Relaxed structures: C2/c SrGa4O7(001) on F-43m CdTe(110)

1 cell of SrGa4O7(001) on 2 of CdTe(110), with [1-10] along [1-1-2]; the film is strained by +0.2% and −3.0% in the plane and +1.3% along its normal. The learned potential PET-MAD placed the film on the substrate, for up to three pairs of terminations. DFT then relaxed up to 6 Å on each side of the interface, with the rest of the substrate held and the rest of the film rigid, and the same atoms of each slab alone.

The interface (20 Cd, 28 Ga, 49 O, 7 Sr and 20 Te atoms), relaxed in r2SCAN+rVV10:
124
Lattice="4.6152 6.5269 0 -4.6152 6.5269 0 0 0 56" pbc="T T F"
Te -0.002 5.041 7.601
Te -0.002 11.568 7.601
Cd -2.311 3.733 8.408
Cd 2.304 3.733 8.408
Cd -0.001 6.459 10.021
Cd -0.001 12.986 10.021
Te -2.31 8.105 10.149
Te 2.305 8.105 10.149
Cd -2.308 3.263 12.412
Cd 2.308 3.264 12.412
Te 0 4.895 12.412
Te 0 11.422 12.412
Cd 0 0 14.719
Cd 0 6.527 14.719
Te -2.308 8.159 14.719
Te 2.308 8.159 14.719
Cd -2.308 3.264 17.027
Cd 2.308 3.264 17.027
Te 0 4.895 17.027
Te 0 11.422 17.027
Cd 0 0 19.335
Cd 0 6.527 19.335
Te -2.308 8.159 19.335
Te 2.308 8.159 19.335
Cd -2.308 3.264 21.642
Cd 2.308 3.263 21.642
Te 0 4.895 21.642
Te 0 11.422 21.642
Cd 0 0 23.95
Cd 0 6.527 23.95
Te -2.308 8.159 23.95
Te 2.308 8.159 23.95
Cd 2.267 3.394 26.148
Cd 2.262 9.78 26.239
Te 0.011 11.416 26.228
Te -0.091 4.89 26.28
Te 2.308 7.869 28.305
Cd -4.415 6.521 28.501
Te -2.292 8.319 28.455
Cd 0.4 5.862 28.857
O 1.9 5.024 30.181
O -1.145 6.051 30.472
O 0.332 12.01 30.45
Ga -1.258 7.845 30.817
Ga 1.961 8.455 30.829
O -1.8 3.506 30.948
Ga -2.61 5.109 31.102
Sr 0.607 3.317 31.17
Ga 3.261 5.499 31.26
O 0.272 8.555 31.448
O 3.048 7.302 31.843
O -2.466 8.214 32.154
O 3.114 4.6 32.849
O -2.697 5.404 32.968
O 0.19 4.408 33.271
Ga -2.906 7.143 33.579
Ga 3.071 7.659 33.7
Sr -0.261 9.257 33.807
O 2.219 9.254 33.792
Ga -1.5 4.294 33.88
Ga 1.761 4.819 34.077
O 0.132 1.037 34.348
O 1.897 6.576 34.68
O -1.655 7.472 34.889
O 2.134 3.782 35.522
O -1.461 4.681 35.711
O 0.313 10.242 36.005
Ga -1.27 6.426 36.328
Ga 1.961 6.921 36.538
Sr 0.761 2.001 36.577
O 2.863 8.489 36.584
Ga 1.985 10.072 36.633
Ga -1.243 10.589 36.866
O 0.29 6.773 37.183
O 3.116 5.797 37.483
O -2.528 6.738 37.65
O -1.601 9.541 38.316
O -2.631 3.955 38.475
O 0.193 2.972 38.779
Ga -2.892 5.687 39.097
Ga 3.112 6.205 39.325
Ga -1.48 2.828 39.421
Sr -0.28 7.748 39.384
O 2.233 7.787 39.375
Ga 1.752 3.324 39.632
O 0.168 12.561 39.958
O 1.941 5.071 40.248
O -1.657 5.971 40.442
O -2.481 8.811 41.085
O -1.461 3.183 41.273
O 0.313 8.744 41.567
Ga -1.27 4.928 41.891
Ga 1.961 5.423 42.1
Sr -3.854 7.029 42.14
O 2.863 6.991 42.146
Ga 1.985 8.573 42.195
Ga -1.243 9.091 42.428
O 0.29 5.275 42.746
O -1.499 10.825 43.045
O -2.528 5.24 43.212
O -1.573 8.141 43.96
O 1.988 8.994 44.03
O 0.236 1.577 44.209
Ga -2.881 4.196 44.67
Ga 3.082 4.699 44.859
O 2.259 6.306 44.9
Ga 3.203 7.849 44.892
Sr -0.261 6.249 44.973
Ga -2.927 8.467 45.216
O 0.137 11.022 45.507
O 1.869 3.713 45.864
O -1.716 4.538 46.051
O -1.098 1.691 46.66
O -2.459 7.435 46.678
O 0.383 7.331 47.136
Ga -1.12 3.42 47.405
Ga -1.083 8.254 47.51
Ga 1.912 4.343 47.762
Ga 2.084 7.621 47.785
Sr 0.607 11.495 47.801
O 2.775 5.94 48.095
O 0.255 4.074 48.323
O -1.229 9.832 48.285
O 2 9.405 48.393

The strained slab of C2/c SrGa4O7(001) alone (28 Ga, 49 O and 7 Sr atoms), relaxed in r2SCAN+rVV10:
84
Lattice="4.6152 6.5269 0 -4.6152 6.5269 0 0 0 32" pbc="T T F"
O -1.34 6.762 6.93
O -1.994 10.059 6.944
O 0.385 12.267 7.259
O -1.799 3.842 7.417
Ga -2.477 5.537 7.614
Ga -1.358 8.411 7.563
Sr 0.396 2.974 7.755
Ga -0.837 11.145 7.89
O 0.157 9.291 8.237
Ga 1.948 9.072 8.323
O 2.992 7.593 8.429
O -2.449 8.427 9.105
O 3.237 4.872 9.649
O -2.506 5.517 9.589
O 0.221 4.287 9.883
Ga -2.944 7.154 10.303
Ga 3.086 7.442 10.258
O 2.228 9.269 10.289
Ga -1.463 4.334 10.545
Ga 1.745 4.801 10.72
Sr -0.411 9.254 10.66
O 0.067 0.936 11.085
O 1.806 6.585 11.349
O -1.748 7.509 11.671
O 2.127 3.783 12.21
O -1.469 4.682 12.399
O 0.305 10.243 12.693
Ga -1.278 6.427 13.016
Ga 1.953 6.922 13.226
Sr 0.753 2.002 13.265
O 2.855 8.49 13.272
Ga 1.977 10.073 13.32
Ga -1.251 10.591 13.554
O 0.282 6.774 13.871
O 3.109 5.798 14.171
O -2.536 6.739 14.338
O -1.609 9.542 15.004
O -2.639 3.956 15.163
O 0.185 2.973 15.467
Ga -2.9 5.688 15.784
Ga 3.105 6.207 16.013
Ga -1.488 2.829 16.109
Sr -0.288 7.749 16.072
O 2.225 7.788 16.063
Ga 1.744 3.325 16.32
O 0.16 12.563 16.646
O 1.933 5.072 16.936
O -1.665 5.972 17.13
O -2.489 8.812 17.773
O -1.469 3.184 17.961
O 0.305 8.745 18.255
Ga -1.278 4.929 18.579
Ga 1.953 5.424 18.788
Sr -3.862 7.03 18.828
O 2.855 6.992 18.834
Ga 1.977 8.574 18.883
Ga -1.251 9.092 19.116
O 0.282 5.276 19.434
O -1.507 10.827 19.733
O -2.536 5.241 19.9
O -1.581 8.142 20.648
O 1.98 8.995 20.718
O 0.228 1.579 20.897
Ga -2.889 4.197 21.358
Ga 3.074 4.7 21.547
O 2.251 6.307 21.588
Ga 3.195 7.85 21.58
Sr -0.269 6.25 21.661
Ga -2.935 8.468 21.904
O 0.129 11.023 22.195
O 1.861 3.715 22.552
O -1.724 4.539 22.739
O -1.106 1.692 23.348
O -2.467 7.436 23.366
O 0.376 7.332 23.824
Ga -1.128 3.421 24.093
Ga -1.091 8.255 24.198
Ga 1.904 4.344 24.45
Ga 2.077 7.622 24.473
Sr 0.599 11.496 24.489
O 2.767 5.941 24.783
O 0.247 4.075 25.011
O -1.236 9.833 24.973
O 1.992 9.407 25.081
